Relaxed structures: Fm-3m TiN(100) on Fm-3m KCl(100)

9 cells of TiN(100) on 4 of KCl(100), with [01-1] along [011]; the film is strained by −1.7% and −1.7% in the plane and +0.8% along its normal. The learned potential PET-MAD placed the film on the substrate, for up to three pairs of terminations. DFT then relaxed up to 6 Å on each side of the interface, with the rest of the substrate held and the rest of the film rigid, and the same atoms of each slab alone.

The interface (24 Cl, 24 K, 54 N and 54 Ti atoms), relaxed in r2SCAN+rVV10:
156
Lattice="8.8252 0 0 0 8.8252 0 0 0 43.2" pbc="T T F"
Cl 4.41 0.002 6.886
Cl 8.823 0.002 6.886
K 2.205 2.208 6.912
K 6.618 2.208 6.912
Cl 4.41 4.414 6.886
Cl 8.823 4.414 6.886
K 2.205 6.621 6.912
K 6.618 6.621 6.912
K 0.007 0.005 10.004
K 4.42 0.005 10.004
Cl 2.209 2.209 10.005
Cl 6.621 2.209 10.005
K 0.007 4.418 10.004
K 4.42 4.418 10.004
Cl 2.209 6.622 10.005
Cl 6.621 6.622 10.005
Cl 0 0 13.129
Cl 4.413 0 13.129
K 2.206 2.206 13.129
K 6.619 2.206 13.129
Cl 0 4.413 13.129
Cl 4.413 4.413 13.129
K 2.206 6.619 13.129
K 6.619 6.619 13.129
K 0 0 16.249
K 4.413 0 16.249
Cl 2.206 2.206 16.249
Cl 6.619 2.206 16.249
K 0 4.413 16.249
K 4.413 4.413 16.249
Cl 2.206 6.619 16.249
Cl 6.619 6.619 16.249
K 2.187 6.614 19.337
K 6.599 6.613 19.34
Cl 4.394 0.018 19.381
Cl 8.804 0.002 19.356
K 2.171 2.201 19.389
K 6.615 2.201 19.393
Cl 4.394 4.384 19.38
Cl 8.804 4.4 19.355
Cl 2.156 6.609 22.388
Cl 6.6 6.609 22.4
K 4.379 0.01 22.46
K 4.379 4.383 22.46
K 8.79 4.419 22.454
K 8.79 8.8 22.454
Cl 2.095 2.197 22.578
Cl 6.661 2.197 22.608
N 5.772 0.717 25.547
N 8.731 0.719 25.488
N 5.772 3.69 25.546
N 8.731 3.689 25.488
N 8.731 6.616 25.541
N 2.86 0.718 25.553
Ti 7.24 2.204 25.64
N 2.86 3.69 25.553
N 2.857 6.616 25.614
N 5.776 6.616 25.608
Ti 1.395 2.204 25.652
Ti 4.315 2.204 25.742
Ti 1.389 5.16 25.738
Ti 7.245 5.16 25.732
Ti 1.389 8.073 25.739
Ti 7.246 8.073 25.733
Ti 4.316 5.157 25.79
Ti 4.316 8.075 25.791
Ti 8.727 0.752 27.739
N 1.373 2.204 27.681
N 4.317 2.204 27.716
N 7.26 2.204 27.677
Ti 8.728 3.656 27.739
N 1.369 5.141 27.715
N 4.318 5.139 27.744
N 7.264 5.142 27.712
N 1.369 8.092 27.715
N 4.317 8.094 27.744
N 7.264 8.091 27.712
Ti 2.832 0.742 27.776
Ti 5.803 0.744 27.773
Ti 2.832 3.666 27.776
Ti 5.803 3.664 27.772
Ti 2.84 6.616 27.807
Ti 5.794 6.616 27.804
Ti 8.729 6.616 27.777
Ti 1.373 2.204 29.809
Ti 4.317 2.204 29.821
Ti 7.26 2.204 29.808
Ti 1.376 5.146 29.822
Ti 4.317 5.148 29.837
Ti 7.257 5.145 29.821
Ti 1.376 8.087 29.822
Ti 4.317 8.085 29.838
Ti 7.257 8.088 29.821
N 2.845 0.735 29.881
N 5.788 0.735 29.88
N 8.729 0.733 29.866
N 2.845 3.673 29.881
N 5.788 3.673 29.88
N 8.729 3.675 29.866
N 2.844 6.616 29.896
N 5.79 6.616 29.895
N 8.729 6.616 29.881
Ti 2.846 0.734 31.987
Ti 5.787 0.734 31.987
Ti 8.729 0.734 31.987
N 1.376 2.203 31.954
N 4.318 2.203 31.954
N 7.259 2.203 31.954
Ti 2.846 3.675 31.987
Ti 5.787 3.675 31.987
Ti 8.729 3.675 31.987
N 1.376 5.145 31.954
N 4.318 5.145 31.954
N 7.259 5.145 31.954
Ti 2.846 6.617 31.987
Ti 5.787 6.617 31.987
Ti 8.729 6.617 31.987
N 1.376 8.086 31.954
N 4.318 8.086 31.954
N 7.259 8.086 31.954
N 2.845 0.731 34.097
N 5.787 0.731 34.097
N 8.729 0.731 34.097
Ti 1.373 2.202 34.074
Ti 4.314 2.202 34.074
Ti 7.256 2.202 34.074
N 2.845 3.673 34.097
N 5.787 3.673 34.097
N 8.729 3.673 34.097
Ti 1.373 5.144 34.074
Ti 4.314 5.144 34.074
Ti 7.256 5.144 34.074
N 2.845 6.615 34.097
N 5.787 6.615 34.097
N 8.729 6.615 34.097
Ti 1.373 8.086 34.074
Ti 4.314 8.086 34.074
Ti 7.256 8.086 34.074
Ti 2.846 0.731 36.095
Ti 5.787 0.731 36.095
Ti 8.729 0.731 36.095
Ti 2.846 3.673 36.095
Ti 5.787 3.673 36.095
Ti 8.729 3.673 36.095
Ti 2.846 6.614 36.095
Ti 5.787 6.614 36.095
Ti 8.729 6.614 36.095
N 1.375 2.204 36.297
N 4.317 2.204 36.297
N 7.259 2.204 36.297
N 1.375 5.146 36.297
N 4.317 5.146 36.297
N 7.259 5.146 36.297
N 1.375 8.087 36.297
N 4.317 8.087 36.297
N 7.259 8.087 36.297

The strained slab of Fm-3m TiN(100) alone (54 N and 54 Ti atoms), relaxed in r2SCAN+rVV10:
108
Lattice="8.8252 0 0 0 8.8252 0 0 0 24" pbc="T T F"
N 2.843 0.734 6.64
N 5.785 0.734 6.64
N 8.727 0.734 6.641
N 2.843 3.675 6.64
N 5.785 3.675 6.641
N 8.727 3.675 6.641
N 2.843 6.617 6.641
N 5.785 6.617 6.64
N 8.727 6.617 6.641
Ti 1.373 2.204 6.828
Ti 4.314 2.204 6.828
Ti 7.256 2.204 6.828
Ti 1.373 5.146 6.828
Ti 4.314 5.146 6.828
Ti 7.256 5.146 6.828
Ti 1.373 8.088 6.828
Ti 4.314 8.088 6.828
Ti 7.256 8.088 6.828
N 1.373 2.205 8.809
N 4.315 2.204 8.809
N 7.256 2.205 8.809
N 1.372 5.146 8.809
N 4.314 5.146 8.809
N 7.256 5.146 8.809
N 1.373 8.088 8.809
N 4.314 8.088 8.809
N 7.256 8.088 8.809
Ti 2.843 0.734 8.874
Ti 5.785 0.733 8.874
Ti 8.727 0.734 8.874
Ti 2.843 3.675 8.874
Ti 5.785 3.676 8.874
Ti 8.727 3.675 8.874
Ti 2.844 6.617 8.874
Ti 5.785 6.617 8.874
Ti 8.726 6.617 8.874
Ti 1.373 2.204 10.919
Ti 4.314 2.204 10.919
Ti 7.256 2.204 10.919
Ti 1.373 5.146 10.919
Ti 4.314 5.146 10.919
Ti 7.256 5.146 10.919
Ti 1.373 8.088 10.919
Ti 4.314 8.088 10.919
Ti 7.256 8.088 10.919
N 2.843 0.734 10.977
N 5.785 0.734 10.977
N 8.727 0.734 10.977
N 2.843 3.675 10.977
N 5.785 3.675 10.977
N 8.727 3.675 10.977
N 2.843 6.617 10.977
N 5.785 6.617 10.977
N 8.727 6.617 10.977
Ti 2.843 0.734 13.084
Ti 5.785 0.734 13.084
Ti 8.726 0.734 13.084
N 1.373 2.204 13.05
N 4.315 2.204 13.05
N 7.257 2.204 13.05
Ti 2.843 3.676 13.084
Ti 5.785 3.676 13.084
Ti 8.726 3.676 13.084
N 1.373 5.145 13.05
N 4.315 5.145 13.05
N 7.257 5.145 13.05
Ti 2.843 6.618 13.084
Ti 5.785 6.618 13.084
Ti 8.726 6.618 13.084
N 1.373 8.087 13.05
N 4.315 8.087 13.05
N 7.257 8.087 13.05
N 2.843 0.732 15.193
N 5.785 0.732 15.193
N 8.726 0.732 15.193
Ti 1.37 2.203 15.171
Ti 4.312 2.203 15.171
Ti 7.253 2.203 15.171
N 2.843 3.674 15.193
N 5.785 3.674 15.193
N 8.726 3.674 15.193
Ti 1.37 5.145 15.171
Ti 4.312 5.145 15.171
Ti 7.253 5.145 15.171
N 2.843 6.615 15.193
N 5.785 6.615 15.193
N 8.726 6.615 15.193
Ti 1.37 8.086 15.171
Ti 4.312 8.086 15.171
Ti 7.253 8.086 15.171
Ti 2.843 0.732 17.191
Ti 5.785 0.732 17.191
Ti 8.726 0.732 17.191
Ti 2.843 3.673 17.191
Ti 5.785 3.673 17.191
Ti 8.726 3.673 17.191
Ti 2.843 6.615 17.191
Ti 5.785 6.615 17.191
Ti 8.726 6.615 17.191
N 1.373 2.204 17.393
N 4.314 2.204 17.393
N 7.256 2.204 17.393
N 1.373 5.146 17.393
N 4.314 5.146 17.393
N 7.256 5.146 17.393
N 1.373 8.088 17.393
N 4.314 8.088 17.393
N 7.256 8.088 17.393
